Relaxed structures: ZnS0.3125Se0.6875/ZnSe0.9375Te0.0625 on GaAs(001)

Each layer is strained to the substrate's lattice, and an alloy is one quasirandom cell.

A superlattice of the two layers (S9Se38TeZn48), relaxed in r2SCAN:
96
Lattice="7.9917 0 0 0 7.9917 0 0 0 33.443" pbc="T T T"
Zn 0.02 4.023 0.671
Zn 3.997 3.993 0.674
Zn 0.068 7.959 0.738
Zn 3.939 7.985 0.752
Se 2 3.998 2.084
Se 6.008 4.008 2.074
S 1.993 7.96 2.094
Se 6.007 7.968 2.1
Zn 1.935 1.923 3.404
Zn 6.064 2.006 3.467
Zn 1.992 6.032 3.462
Zn 5.993 5.973 3.528
S 0.023 1.989 4.775
Se 3.976 1.988 4.765
S 0.018 5.975 4.772
S 3.97 5.971 4.771
Zn 0 7.973 6.03
Zn 0.057 3.988 6.073
Zn 3.915 4.038 6.122
Zn 3.977 7.913 6.078
S 1.975 3.99 7.452
Se 5.992 3.987 7.452
Se 1.975 7.971 7.467
Se 5.995 7.968 7.452
Zn 1.98 2.053 8.799
Zn 1.973 5.91 8.808
Zn 5.976 1.977 8.861
Zn 5.982 5.983 8.87
Se 0.005 5.981 10.25
Se 0.005 1.987 10.251
Se 3.958 1.98 10.252
Se 3.958 5.982 10.255
Zn 3.978 3.978 11.658
Zn 7.98 3.992 11.651
Zn 0.068 7.97 11.669
Zn 3.906 7.98 11.696
S 1.975 7.976 13.05
Se 5.995 7.981 13.021
Se 1.976 3.994 13.064
Se 5.988 3.999 13.058
Zn 1.928 1.923 14.391
Zn 6.052 1.98 14.437
Zn 1.977 6.05 14.414
Zn 5.986 6.008 14.462
S 0.007 1.989 15.747
Se 3.977 1.99 15.742
S 0 6.012 15.725
S 3.972 6.012 15.71
Zn 0.015 4.015 17.003
Zn 3.976 4.08 17.044
Zn 7.988 7.986 17.028
Zn 3.992 7.921 17.072
Se 6.001 4.023 18.431
Se 1.987 4.028 18.456
Se 1.985 7.987 18.466
Se 6 7.984 18.465
Zn 2.016 2.016 19.844
Zn 5.976 2.021 19.837
Zn 1.984 6.007 19.898
Zn 6.015 5.992 19.888
Se 0.001 2.011 21.238
Se 3.999 2.018 21.281
Se 0.003 6.002 21.32
Se 4.002 6.005 21.297
Zn 0.011 0.046 22.685
Zn 4.006 0.02 22.706
Zn 0.012 3.97 22.688
Zn 4.004 4.009 22.716
Se 1.994 0.043 24.117
Se 6.019 0.046 24.113
Se 1.993 3.986 24.12
Se 6.02 3.987 24.115
Zn 1.92 6.011 25.489
Zn 6.091 6.014 25.478
Zn 2.011 2.016 25.585
Zn 6.011 2.017 25.581
Se 0.012 2.015 27.009
Se 4.014 2.01 27.01
Se 0.006 6.004 27.005
Te 4.011 6 27.007
Zn 0.01 0.017 28.426
Zn 0.003 4.005 28.444
Zn 4.016 0.097 28.521
Zn 4.027 3.915 28.534
Se 1.99 0.025 29.883
Se 6.03 0.025 29.898
Se 1.992 3.979 29.893
Se 6.03 3.977 29.93
Zn 1.982 1.996 31.326
Zn 2.015 6.001 31.275
Zn 5.989 6.014 31.311
Zn 6.026 1.98 31.365
Se 3.99 1.975 32.739
Se 0.02 6.01 32.702
Se 3.989 6.01 32.725
Se 0.022 1.98 32.775
